Relaxed point defects in TeZn5Se4 (I-4m2)

Each is one defect in a periodic cell, named by the atoms that it adds and removes. Nearby atoms may have rearranged, and its site needn't be the most stable one. Unless it was free, the lattice is the bulk crystal's, which may come from another functional.

One Se vacancy (Se35Te9Zn45, charge +2), relaxed in r2SCAN+rVV10:
89
Lattice="12.1766 0 0 0 12.1766 0 6.0883 6.0883 14.2696" pbc="T T T"
Zn 3.477 6.086 1.22
Zn 8.71 6.085 1.215
Zn 4.01 1.999 1.615
Zn 8.171 1.996 1.617
Zn 12.18 2.019 1.585
Zn 12.187 6.082 1.612
Zn 4.009 10.184 1.615
Zn 8.173 10.173 1.618
Zn 12.181 10.157 1.582
Se 6.089 1.997 2.95
Se 6.089 10.169 2.948
Se 2.014 2.008 2.993
Se 10.166 2.008 2.994
Se 2.014 10.167 2.994
Se 10.168 10.165 2.995
Se 1.999 6.086 3.059
Se 10.19 6.085 3.053
Zn 1.999 3.998 4.372
Zn 10.174 3.999 4.372
Zn 1.997 8.177 4.37
Zn 10.174 8.173 4.372
Zn 2.02 12.177 4.402
Zn 6.086 12.17 4.383
Zn 10.156 12.175 4.401
Zn 6.082 3.565 4.724
Zn 6.083 8.609 4.728
Se 12.176 4.049 5.765
Se 4.023 4.071 5.776
Se 8.145 4.075 5.77
Se 4.021 8.108 5.775
Se 8.148 8.108 5.771
Se 12.175 8.116 5.765
Se 4.06 12.172 5.76
Se 8.114 12.175 5.755
Se 12.177 12.172 5.768
Zn 12.181 6.08 7.136
Zn 12.175 10.148 7.143
Zn 12.179 14.193 7.144
Zn 4.073 6.09 7.193
Zn 8.103 6.093 7.192
Zn 4.037 10.164 7.18
Zn 8.136 10.166 7.172
Zn 4.04 14.184 7.172
Zn 8.135 14.187 7.166
Se 6.087 6.091 8.531
Se 10.154 6.088 8.509
Se 14.2 6.087 8.513
Se 6.088 10.149 8.515
Se 10.155 10.144 8.524
Se 14.192 10.145 8.527
Se 6.088 14.205 8.511
Se 10.154 14.208 8.521
Se 14.197 14.207 8.526
Zn 6.088 8.129 9.897
Zn 10.149 8.114 9.89
Zn 14.207 8.114 9.892
Zn 6.085 12.18 9.899
Zn 10.122 12.177 9.879
Zn 14.228 12.176 9.885
Zn 6.089 16.228 9.893
Zn 10.149 16.24 9.889
Zn 14.206 16.239 9.892
Se 12.173 12.174 11.238
Se 8.117 8.107 11.26
Se 12.176 8.112 11.272
Se 16.236 8.105 11.264
Se 8.114 12.176 11.277
Se 16.235 12.178 11.285
Se 8.117 16.247 11.259
Se 12.175 16.236 11.273
Se 16.237 16.247 11.259
Zn 8.115 6.087 12.65
Zn 8.101 10.126 12.621
Zn 16.245 10.125 12.629
Zn 12.169 10.17 12.596
Zn 8.099 14.226 12.619
Zn 12.169 14.177 12.596
Zn 16.248 14.23 12.628
Zn 12.18 6.084 12.654
Zn 16.241 6.083 12.654
Te 10.159 10.083 14.239
Te 14.185 10.087 14.241
Te 10.158 14.269 14.241
Te 14.183 14.259 14.239
Te 6.091 6.088 14.254
Te 10.148 6.088 14.255
Te 14.208 6.084 14.261
Te 6.088 10.147 14.265
Te 6.09 14.2 14.268

One Se vacancy (Se35Te9Zn45, charge -2), loosely relaxed in r2SCAN+rVV10:
89
Lattice="12.1766 0 0 0 12.1766 0 6.0883 6.0883 14.2696" pbc="T T T"
Te 8.158 4.025 0.002
Te 0.033 4.059 0.001
Te 0.004 12.168 0.002
Te 4.169 4.344 0.205
Te 7.996 7.836 0.213
Zn 8.119 1.967 1.554
Zn 12.195 2.03 1.618
Zn 4.115 2.168 1.586
Zn 12.175 6.087 1.649
Zn 8.07 10.019 1.586
Zn 12.159 10.129 1.62
Zn 4.062 10.235 1.554
Zn 4.489 6.543 2.136
Zn 7.666 5.635 2.19
Se 6.125 2.013 2.977
Se 10.156 2.024 2.988
Se 2.06 2.057 2.988
Se 10.132 6.048 2.985
Se 2.047 6.12 2.976
Se 2.025 10.147 2.985
Se 10.12 10.112 2.994
Se 6.054 10.164 2.976
Zn 5.659 7.811 3.85
Zn 6.499 4.349 3.896
Zn 2.038 12.186 4.344
Zn 6.082 12.176 4.34
Zn 10.131 12.16 4.346
Zn 2.136 4.119 4.372
Zn 10.206 4.074 4.406
Zn 10.047 8.048 4.381
Zn 1.975 8.095 4.399
Se 4.285 4.145 5.567
Se 7.898 8.026 5.565
Se 8.109 12.145 5.749
Se 4.06 12.203 5.749
Se 12.175 12.171 5.735
Se 8.177 4.023 5.777
Se 12.26 4.049 5.757
Se 4.011 8.149 5.763
Se 12.102 8.113 5.76
Zn 8.053 10.022 7.008
Zn 4.122 14.321 7.01
Zn 4.081 6.078 7.066
Zn 8.107 6.102 7.07
Zn 12.188 6.078 7.134
Zn 12.139 10.141 7.128
Zn 4.04 10.161 7.13
Zn 8.135 14.184 7.135
Zn 12.206 14.199 7.127
Se 6.089 6.084 8.522
Se 10.136 6.094 8.502
Se 14.231 6.078 8.505
Se 6.081 10.143 8.504
Se 10.082 10.127 8.469
Se 14.176 10.157 8.514
Se 6.092 14.203 8.503
Se 10.173 14.194 8.517
Se 14.266 14.221 8.467
Zn 6.115 8.121 9.899
Zn 10.149 8.121 9.889
Zn 14.213 8.118 9.887
Zn 6.085 12.173 9.894
Zn 10.152 12.156 9.886
Zn 14.201 12.196 9.888
Zn 6.058 16.226 9.898
Zn 10.148 16.236 9.888
Zn 14.215 16.228 9.889
Se 12.176 8.13 11.28
Se 16.25 8.086 11.267
Se 8.144 8.198 11.318
Se 8.121 12.195 11.281
Se 12.175 12.178 11.279
Se 16.228 12.161 11.281
Se 12.184 16.217 11.276
Se 16.21 16.159 11.325
Se 8.103 16.276 11.264
Zn 16.237 6.049 12.659
Zn 8.126 6.135 12.66
Zn 12.183 6.082 12.652
Zn 12.173 10.144 12.734
Zn 16.248 10.116 12.666
Zn 8.081 14.243 12.657
Zn 12.173 14.208 12.739
Zn 8.251 10.232 12.794
Zn 16.08 14.118 12.796
Te 10.151 6.208 14.252
Te 18.218 14.196 14.265
Te 10.087 14.267 14.259
Te 14.213 18.16 14.256

One Te vacancy (Se36Te8Zn45, charge +2), relaxed in r2SCAN+rVV10:
89
Lattice="12.1766 0 0 0 12.1766 0 6.0883 6.0883 14.2696" pbc="T T T"
Te 4.076 8.1 0
Te 8.098 8.103 -0.001
Te 3.975 12.182 0.041
Te 8.191 12.18 0.036
Zn 4.078 2.083 1.609
Zn 8.096 2.081 1.602
Zn 4.069 6.086 1.627
Zn 8.116 6.09 1.629
Zn 12.178 6.091 1.56
Zn 4.08 10.102 1.603
Zn 8.1 10.103 1.602
Zn 12.175 2.392 1.941
Zn 12.173 9.797 1.935
Se 2.067 2.013 3.032
Se 6.088 2.022 2.995
Se 10.104 2.013 3.032
Se 2.016 6.085 2.971
Se 6.09 6.085 3.002
Se 10.164 6.085 2.975
Se 6.089 10.149 2.993
Se 2.068 10.164 3.029
Se 10.105 10.163 3.034
Zn 2.034 4.088 4.401
Zn 6.084 4.06 4.38
Zn 10.135 4.086 4.404
Zn 2.033 8.086 4.398
Zn 6.086 8.11 4.38
Zn 10.137 8.085 4.402
Zn 6.085 12.172 4.384
Zn 2.02 12.176 4.452
Zn 10.154 12.176 4.453
Se 4.059 4.06 5.757
Se 8.111 4.056 5.757
Se 12.175 4.058 5.754
Se 4.058 8.12 5.753
Se 8.113 8.114 5.756
Se 12.175 8.113 5.755
Se 4.065 12.175 5.765
Se 8.107 12.172 5.763
Se 12.176 12.177 5.787
Zn 4.045 6.091 7.122
Zn 8.131 6.083 7.125
Zn 12.18 6.083 7.135
Zn 4.06 10.142 7.137
Zn 8.127 10.138 7.135
Zn 12.181 10.133 7.144
Zn 4.055 14.209 7.134
Zn 8.123 14.204 7.132
Zn 12.174 14.217 7.147
Se 6.085 6.089 8.481
Se 10.15 6.088 8.514
Se 14.204 6.088 8.515
Se 6.092 10.157 8.505
Se 10.15 10.152 8.513
Se 14.208 10.153 8.513
Se 6.088 14.2 8.502
Se 10.145 14.206 8.514
Se 14.204 14.207 8.512
Zn 6.086 8.112 9.816
Zn 6.088 16.246 9.818
Zn 10.178 8.127 9.865
Zn 14.176 8.128 9.865
Zn 6.086 12.18 9.884
Zn 10.148 12.18 9.888
Zn 14.199 12.181 9.886
Zn 10.177 16.23 9.871
Zn 14.175 16.23 9.87
Se 8.1 8.163 11.234
Se 16.249 8.163 11.237
Se 8.099 16.199 11.24
Se 16.251 16.199 11.238
Se 12.176 8.104 11.293
Se 8.109 12.177 11.274
Se 12.174 12.18 11.264
Se 16.237 12.177 11.272
Se 12.176 16.253 11.298
Zn 8.466 6.094 12.334
Zn 15.87 6.093 12.327
Zn 12.169 10.155 12.635
Zn 12.175 14.2 12.64
Zn 12.169 6.091 12.709
Zn 8.157 10.167 12.666
Zn 16.181 10.172 12.667
Zn 8.16 14.187 12.666
Zn 16.18 14.187 12.66
Te 6.083 10.071 14.234
Te 6.08 14.287 14.229
Te 10.158 10.163 14.268
Te 14.18 10.169 14.267

One Te vacancy (Se36Te8Zn45, charge -2), relaxed in r2SCAN+rVV10:
89
Lattice="12.1766 0 0 0 12.1766 0 6.0883 6.0883 14.2696" pbc="T T T"
Te 4.046 4.049 0.004
Te 8.128 4.047 -0.001
Te 4.044 8.132 0
Te 12.176 3.784 0.115
Te 12.179 8.384 0.119
Zn 12.175 1.207 1.532
Zn 12.178 6.083 1.484
Zn 4.019 1.953 1.578
Zn 8.157 1.955 1.578
Zn 4.057 6.091 1.597
Zn 8.135 6.09 1.596
Zn 4.023 10.222 1.578
Zn 8.162 10.225 1.568
Zn 12.18 10.943 1.553
Se 6.087 2.001 2.936
Se 6.093 10.177 2.935
Se 2.014 2.011 2.978
Se 10.158 2.015 2.979
Se 2.01 6.083 2.968
Se 6.093 6.085 2.984
Se 10.171 6.087 2.973
Se 2.021 10.158 2.986
Se 10.156 10.163 2.983
Zn 2.014 4.032 4.332
Zn 6.083 4.027 4.338
Zn 10.153 4.035 4.335
Zn 2.012 8.13 4.334
Zn 6.082 8.146 4.334
Zn 10.153 8.137 4.334
Zn 2.062 12.177 4.354
Zn 6.079 12.176 4.356
Zn 10.114 12.18 4.352
Se 4.054 4.055 5.735
Se 8.114 4.058 5.736
Se 4.056 8.116 5.736
Se 8.113 8.119 5.733
Se 12.176 12.18 5.741
Se 12.174 4.052 5.754
Se 12.172 8.122 5.756
Se 4.066 12.174 5.77
Se 8.104 12.173 5.759
Zn 4.075 6.082 7.131
Zn 8.102 6.09 7.131
Zn 12.177 6.085 7.135
Zn 4.056 10.137 7.139
Zn 8.128 10.139 7.134
Zn 12.174 10.166 7.135
Zn 4.054 14.21 7.135
Zn 8.125 14.206 7.13
Zn 12.181 14.191 7.139
Se 6.088 6.084 8.527
Se 10.141 6.092 8.515
Se 14.21 6.092 8.514
Se 6.091 10.161 8.505
Se 10.146 10.154 8.536
Se 14.204 10.153 8.532
Se 6.09 14.199 8.501
Se 10.146 14.21 8.532
Se 14.209 14.211 8.534
Zn 10.121 8.115 9.934
Zn 14.216 8.114 9.932
Zn 6.085 8.151 9.912
Zn 6.086 12.184 9.91
Zn 10.117 12.185 9.934
Zn 14.236 12.183 9.932
Zn 6.087 16.202 9.919
Zn 10.13 16.252 9.937
Zn 14.22 16.253 9.934
Se 8.097 8.108 11.285
Se 12.17 8.103 11.297
Se 16.243 8.111 11.282
Se 8.085 12.179 11.331
Se 12.176 12.179 11.285
Se 16.263 12.183 11.333
Se 16.244 16.249 11.286
Se 8.103 16.252 11.289
Se 12.176 16.265 11.306
Zn 7.293 6.09 12.735
Zn 17.029 6.092 12.718
Zn 8.042 10.108 12.69
Zn 12.172 10.14 12.675
Zn 16.307 10.111 12.689
Zn 8.042 14.246 12.69
Zn 12.172 14.218 12.673
Zn 16.309 14.25 12.696
Zn 12.169 6.098 12.787
Te 14.471 6.091 14.147
Te 9.869 6.084 14.152
Te 14.213 14.218 14.267

One Zn vacancy (Se36Te9Zn44, charge -2), loosely relaxed in r2SCAN+rVV10:
89
Lattice="12.1766 0 0 0 12.1766 0 6.0883 6.0883 14.2696" pbc="T T T"
Te 4.058 8.114 0.001
Te 8.119 8.12 0.002
Te 12.176 8.117 0.015
Te 12.176 0.198 0.11
Te 12.178 3.863 0.109
Zn 12.183 5.986 1.518
Zn 12.18 10.25 1.515
Zn 4.049 6.063 1.603
Zn 8.137 6.07 1.606
Zn 4.048 10.168 1.6
Zn 8.137 10.17 1.603
Zn 4.005 2.029 1.678
Zn 8.182 2.03 1.675
Se 1.952 2.027 2.905
Se 10.23 2.024 2.912
Se 6.093 2.026 2.989
Se 2.023 6.077 2.986
Se 6.09 6.076 2.993
Se 10.16 6.072 2.989
Se 2.024 10.161 2.985
Se 6.09 10.151 2.992
Se 10.159 10.159 2.987
Zn 2.041 3.967 4.299
Zn 10.136 3.964 4.31
Zn 2.017 8.121 4.333
Zn 10.149 8.116 4.332
Zn 2.045 12.268 4.304
Zn 10.137 12.263 4.312
Zn 6.089 4.037 4.385
Zn 6.085 8.113 4.363
Zn 6.09 12.19 4.385
Se 12.18 4.062 5.73
Se 4.05 8.111 5.745
Se 8.121 8.112 5.746
Se 12.173 8.115 5.744
Se 12.181 12.176 5.731
Se 4.052 4.058 5.754
Se 8.126 4.059 5.757
Se 4.055 12.167 5.757
Se 8.126 12.168 5.758
Zn 4.067 6.08 7.134
Zn 8.125 6.082 7.134
Zn 12.181 6.074 7.115
Zn 4.065 10.141 7.132
Zn 8.124 10.142 7.132
Zn 12.176 10.159 7.107
Zn 4.067 14.202 7.126
Zn 8.124 14.202 7.127
Zn 12.177 14.208 7.095
Se 6.094 6.098 8.523
Se 10.153 6.097 8.52
Se 14.207 6.096 8.516
Se 6.093 10.145 8.52
Se 10.153 10.142 8.516
Se 14.203 10.144 8.511
Se 6.093 14.209 8.517
Se 10.154 14.207 8.514
Se 14.203 14.208 8.508
Zn 6.082 8.126 9.934
Zn 10.132 8.123 9.926
Zn 14.219 8.124 9.92
Zn 6.089 12.182 9.904
Zn 10.136 12.175 9.896
Zn 14.213 12.178 9.893
Zn 6.088 16.239 9.906
Zn 10.138 16.239 9.898
Zn 14.215 16.24 9.896
Se 8.114 8.12 11.295
Se 12.176 8.12 11.284
Se 16.229 8.123 11.298
Se 8.115 12.174 11.284
Se 12.175 12.174 11.271
Se 16.235 12.175 11.279
Se 8.115 16.244 11.285
Se 12.176 16.238 11.273
Se 16.236 16.242 11.285
Zn 8.009 6.079 12.73
Zn 12.169 6.088 12.691
Zn 16.338 6.077 12.732
Zn 12.171 10.148 12.692
Zn 8.009 10.161 12.729
Zn 16.342 10.169 12.729
Zn 8.099 14.208 12.667
Zn 12.178 14.203 12.664
Zn 16.251 14.205 12.665
Te 10.131 6.106 14.265
Te 14.214 6.104 14.263
Te 10.132 10.129 14.264
Te 14.217 10.133 14.263

One interstitial Se atom (Se37Te9Zn45, charge -2), loosely relaxed in r2SCAN+rVV10:
91
Lattice="12.1766 0 0 0 12.1766 0 6.0883 6.0883 14.2696" pbc="T T T"
Te 8.113 4.072 0.021
Te 4.093 8.123 0.009
Te 12.138 8.123 0.006
Te 8.116 12.148 0.02
Zn 4.074 2.027 1.599
Zn 8.13 2.02 1.607
Zn 12.177 2.03 1.599
Zn 3.982 6.033 1.571
Zn 12.244 6.036 1.577
Zn 8.099 6.143 1.616
Zn 8.133 10.078 1.612
Zn 3.995 10.21 1.585
Zn 12.247 10.208 1.58
Se 8.114 8.112 2.917
Se 2.035 2.023 2.986
Se 6.093 2.027 2.983
Se 10.159 2.028 2.988
Se 5.862 5.859 2.998
Se 10.358 5.864 2.995
Se 2.026 6.075 3.01
Se 2.03 10.151 3.012
Se 5.88 10.373 3
Se 10.361 10.37 2.997
Zn 6.173 8.118 4.319
Zn 10.05 8.111 4.323
Zn 2.03 4.046 4.387
Zn 6.023 3.984 4.416
Zn 10.213 3.99 4.416
Zn 2.025 8.111 4.386
Zn 2.029 12.177 4.39
Zn 6.023 12.249 4.42
Zn 10.206 12.245 4.419
Se 4.088 8.118 5.719
Se 12.139 8.119 5.72
Se 4.016 4.017 5.824
Se 12.22 4.018 5.825
Se 8.117 4.067 5.752
Se 4.017 12.214 5.828
Se 8.115 12.17 5.759
Se 12.216 12.215 5.824
Se 8.103 8.129 6.094
Zn 4.049 6.103 7.106
Zn 12.183 6.104 7.107
Zn 4.053 10.13 7.113
Zn 12.188 10.132 7.112
Zn 8.116 14.209 7.094
Zn 8.115 6.049 7.224
Zn 8.118 10.195 7.244
Zn 4.02 14.205 7.223
Zn 12.211 14.204 7.22
Se 6.045 6.066 8.528
Se 10.184 6.069 8.526
Se 14.203 6.096 8.506
Se 14.206 10.136 8.508
Se 6.046 10.17 8.535
Se 10.19 10.168 8.532
Se 6.1 14.206 8.518
Se 10.13 14.205 8.516
Se 14.202 14.203 8.625
Zn 6.056 8.118 9.86
Zn 10.181 8.119 9.86
Zn 14.209 8.117 9.884
Zn 14.202 12.137 9.932
Zn 6.105 12.179 9.885
Zn 10.124 12.177 9.882
Zn 6.103 16.235 9.884
Zn 10.124 16.236 9.879
Zn 14.201 16.27 9.929
Se 8.117 8.117 11.177
Se 12.134 12.127 11.236
Se 16.271 12.127 11.236
Se 12.134 16.29 11.239
Se 16.268 16.289 11.238
Se 12.19 8.118 11.272
Se 16.223 8.12 11.276
Se 8.115 12.193 11.281
Se 8.115 16.221 11.278
Zn 12.13 14.206 12.527
Zn 16.279 14.207 12.521
Zn 8.114 6.122 12.582
Zn 8.112 10.111 12.583
Zn 12.186 6.1 12.675
Zn 16.22 6.098 12.675
Zn 12.185 10.137 12.67
Zn 16.221 10.141 12.675
Zn 8.115 14.206 12.728
Te 14.21 14.193 13.901
Te 6.119 6.12 14.208
Te 10.111 6.118 14.209
Te 6.117 10.119 14.211
Te 10.111 10.114 14.207

One interstitial Te atom (Se36Te10Zn45, charge -2), loosely relaxed in r2SCAN+rVV10:
91
Lattice="12.1766 0 0 0 12.1766 0 6.0883 6.0883 14.2696" pbc="T T T"
Te 4.059 4.051 0.098
Te 8.127 4.072 0.056
Te 12.17 4.077 0.062
Te 0.121 7.861 0.133
Te 7.986 7.872 0.124
Te 4.054 8.156 0.062
Te 4.054 12.149 0.079
Te 0.133 0.303 0.159
Te 7.978 0.293 0.158
Zn 8.794 10.166 0.859
Zn 11.527 10.17 0.886
Zn 4.064 2.011 1.697
Zn 4.061 6.113 1.665
Zn 8.02 2.182 1.846
Zn 12.294 2.186 1.847
Zn 8.012 5.983 1.823
Zn 12.298 5.984 1.837
Zn 4.063 10.144 1.818
Se 10.139 10.101 2.898
Se 10.153 2.089 3.048
Se 10.148 6.06 3.028
Se 1.948 10.168 2.951
Se 6.173 10.17 2.954
Se 2.111 2.055 3.186
Se 6.018 2.056 3.18
Se 2.118 6.062 3.174
Se 6.01 6.063 3.163
Zn 10.142 12.114 4.214
Zn 10.142 8.13 4.323
Zn 10.139 4.092 4.444
Zn 2.065 8.241 4.381
Zn 6.052 8.24 4.379
Zn 2.127 12.058 4.443
Zn 5.99 12.062 4.443
Zn 2.095 4.055 4.567
Zn 6.022 4.057 4.56
Se 8.177 12.097 5.635
Se 12.115 12.104 5.629
Se 8.137 8.128 5.721
Se 12.152 8.127 5.717
Se 8.137 4.07 5.809
Se 12.149 4.076 5.803
Se 4.06 8.154 5.819
Se 4.058 12.29 5.92
Se 4.06 4.079 5.97
Zn 8.32 14.088 6.985
Zn 11.969 14.096 6.978
Zn 8.144 6.143 7.13
Zn 12.134 6.144 7.131
Zn 8.144 10.147 7.099
Zn 4.066 10.206 7.144
Zn 12.151 10.152 7.09
Zn 4.059 6.143 7.245
Zn 4.056 14.414 7.608
Se 6.431 14.046 8.37
Se 13.856 14.051 8.371
Se 6.161 6.16 8.526
Se 14.126 6.162 8.517
Se 6.134 10.145 8.503
Se 10.149 10.149 8.513
Se 14.162 10.149 8.494
Se 10.139 6.103 8.56
Se 10.145 14.205 8.566
Zn 6.288 16.189 9.723
Zn 13.995 16.193 9.713
Se 16.228 15.506 9.841
Zn 10.143 8.147 9.916
Zn 6.157 8.158 9.905
Zn 14.131 8.161 9.896
Zn 6.185 12.181 9.869
Zn 10.145 12.161 9.91
Zn 14.11 12.182 9.866
Zn 10.143 16.246 9.955
Se 16.231 8.233 11.193
Se 16.234 12.09 11.163
Se 8.144 8.145 11.329
Se 12.145 8.145 11.325
Se 8.152 12.146 11.332
Se 12.139 12.148 11.329
Se 8.108 16.246 11.34
Se 12.18 16.25 11.339
Zn 8.131 6.113 12.718
Zn 12.151 6.114 12.717
Zn 12.162 10.151 12.748
Zn 16.24 10.184 12.671
Zn 8.13 14.185 12.699
Zn 12.147 14.189 12.694
Te 16.259 16.284 12.733
Zn 8.129 10.151 12.751
Zn 16.225 13.7 12.919
Zn 16.227 6.674 12.984

One interstitial Zn atom (Se36Te9Zn46, charge +2), relaxed in r2SCAN+rVV10:
91
Lattice="12.1766 0 0 0 12.1766 0 6.0883 6.0883 14.2696" pbc="T T T"
Te 4.059 4.054 0.002
Te 4.057 8.122 0.017
Zn 10.142 8.12 1.494
Zn 4.068 2.026 1.611
Zn 8.082 2.025 1.6
Zn 12.206 2.027 1.602
Zn 8.008 6.005 1.601
Zn 12.286 6.006 1.605
Zn 4.065 6.064 1.608
Zn 4.06 10.183 1.606
Zn 8.007 10.221 1.601
Zn 12.283 10.222 1.603
Se 2.035 2.028 2.988
Se 6.087 2.027 2.999
Se 10.143 2.027 2.951
Se 2.059 6.084 3.022
Se 6.065 6.086 3.024
Se 10.146 6.111 2.989
Se 6.061 10.147 3.022
Se 10.146 10.125 2.987
Se 2.056 10.151 3.021
Zn 2.043 4.034 4.387
Zn 6.077 4.039 4.388
Zn 2.048 8.118 4.395
Zn 6.069 8.117 4.398
Zn 2.044 12.199 4.387
Zn 6.069 12.192 4.389
Zn 10.147 3.922 4.466
Zn 10.148 8.115 4.532
Zn 10.148 12.309 4.466
Se 4.06 4.052 5.762
Se 8.112 4.063 5.756
Se 12.184 4.063 5.755
Se 4.059 8.112 5.774
Se 8.089 8.117 5.779
Se 12.207 8.115 5.779
Se 4.057 12.174 5.767
Se 8.109 12.167 5.751
Se 12.185 12.165 5.754
Zn 4.063 6.076 7.141
Zn 4.061 10.144 7.141
Zn 4.066 14.202 7.135
Zn 8.12 14.2 7.139
Zn 12.185 14.201 7.139
Zn 8.114 6.083 7.157
Zn 12.182 6.081 7.159
Zn 8.114 10.148 7.155
Zn 12.18 10.146 7.159
Se 6.085 6.089 8.519
Se 10.146 6.102 8.51
Se 14.212 6.086 8.519
Se 6.084 10.149 8.518
Se 10.145 10.139 8.51
Se 14.211 10.151 8.518
Se 6.092 14.207 8.51
Se 10.15 14.208 8.508
Se 14.21 14.207 8.509
Zn 6.09 8.121 9.889
Zn 10.148 8.122 9.904
Zn 14.204 8.12 9.887
Zn 6.07 12.183 9.871
Zn 10.141 12.167 9.863
Zn 14.213 12.184 9.875
Zn 6.071 16.234 9.871
Zn 14.218 16.231 9.876
Zn 10.141 16.251 9.861
Se 8.115 8.121 11.272
Se 12.18 8.122 11.273
Se 16.235 8.12 11.267
Se 8.108 12.156 11.252
Se 12.174 12.157 11.253
Se 16.231 12.172 11.279
Se 16.234 16.241 11.279
Se 8.109 16.266 11.252
Se 12.175 16.264 11.25
Zn 8.295 14.212 12.491
Zn 11.994 14.212 12.493
Zn 16.234 6.098 12.64
Zn 16.238 10.137 12.644
Zn 16.23 14.206 12.596
Zn 8.126 6.108 12.662
Zn 12.165 6.106 12.661
Zn 8.131 10.134 12.659
Zn 12.165 10.136 12.661
Te 14.21 10.128 14.25
Te 6.179 14.203 14.238
Te 14.113 14.202 14.236
Te 6.082 6.101 14.252
Te 10.147 6.097 14.266
Te 14.21 6.099 14.251
Te 6.088 10.13 14.252

Te in place of one Zn atom (Se36Te10Zn44, charge +2), relaxed in r2SCAN+rVV10:
90
Lattice="12.1766 0 0 0 12.1766 0 6.0883 6.0883 14.2696" pbc="T T T"
Te 8.109 8.116 0.001
Zn 4.213 2.026 1.534
Zn 7.973 2.024 1.534
Zn 4.082 6.099 1.603
Zn 8.106 6.101 1.608
Zn 4.082 10.137 1.608
Zn 8.103 10.132 1.608
Te 12.185 2.033 1.652
Zn 12.182 6.169 1.712
Zn 12.182 10.067 1.714
Se 6.091 2.032 3.048
Se 2.055 6.091 3.003
Se 6.091 6.088 2.995
Se 10.131 6.094 3.004
Se 2.054 10.145 3.002
Se 6.091 10.139 3.001
Se 10.13 10.146 3
Se 2.348 2.025 3.139
Se 9.834 2.028 3.137
Zn 6.089 4.089 4.399
Zn 2.034 8.12 4.406
Zn 6.089 8.11 4.387
Zn 10.143 8.123 4.406
Zn 6.091 12.148 4.391
Zn 2.066 4.129 4.455
Zn 10.11 4.131 4.454
Zn 2.062 12.1 4.46
Zn 10.108 12.103 4.455
Se 12.177 4.044 5.741
Se 12.174 12.182 5.743
Se 4.084 4.071 5.798
Se 8.093 4.073 5.799
Se 4.063 8.118 5.758
Se 8.115 8.117 5.76
Se 12.177 8.115 5.757
Se 4.087 12.162 5.791
Se 8.091 12.162 5.795
Zn 12.18 6.081 7.134
Zn 12.182 10.142 7.135
Zn 4.064 14.2 7.149
Zn 12.179 14.2 7.141
Zn 4.06 6.11 7.153
Zn 8.114 6.11 7.157
Zn 4.067 10.127 7.151
Zn 8.12 10.127 7.152
Zn 8.117 14.202 7.15
Se 6.085 6.093 8.525
Se 10.153 6.086 8.511
Se 14.202 6.09 8.51
Se 6.091 10.146 8.523
Se 10.154 10.149 8.51
Se 14.206 10.148 8.508
Se 6.088 14.209 8.52
Se 10.15 14.205 8.506
Se 14.206 14.209 8.504
Zn 6.083 8.121 9.868
Zn 10.181 8.119 9.868
Zn 14.173 8.121 9.868
Zn 6.082 12.179 9.873
Zn 10.166 12.179 9.874
Zn 14.183 12.181 9.867
Zn 6.086 16.239 9.877
Zn 10.169 16.232 9.876
Zn 14.183 16.236 9.869
Se 8.122 8.119 11.24
Se 16.225 8.118 11.243
Se 12.176 8.12 11.281
Se 8.118 12.195 11.252
Se 12.176 12.189 11.266
Se 16.225 12.196 11.253
Se 8.122 16.219 11.256
Se 12.177 16.225 11.27
Se 16.226 16.219 11.253
Zn 8.238 6.093 12.56
Zn 12.177 6.077 12.624
Zn 16.115 6.091 12.56
Zn 8.229 10.144 12.558
Zn 16.111 10.144 12.557
Zn 12.17 10.163 12.623
Zn 8.142 14.204 12.657
Zn 12.177 14.205 12.655
Zn 16.199 14.207 12.657
Te 6.083 10.319 14.134
Te 6.089 18.096 14.136
Te 10.155 10.157 14.262
Te 14.188 10.161 14.262
Te 6.083 14.207 14.251
Te 10.151 14.209 14.268
Te 10.162 18.25 14.262
Te 14.194 18.247 14.261
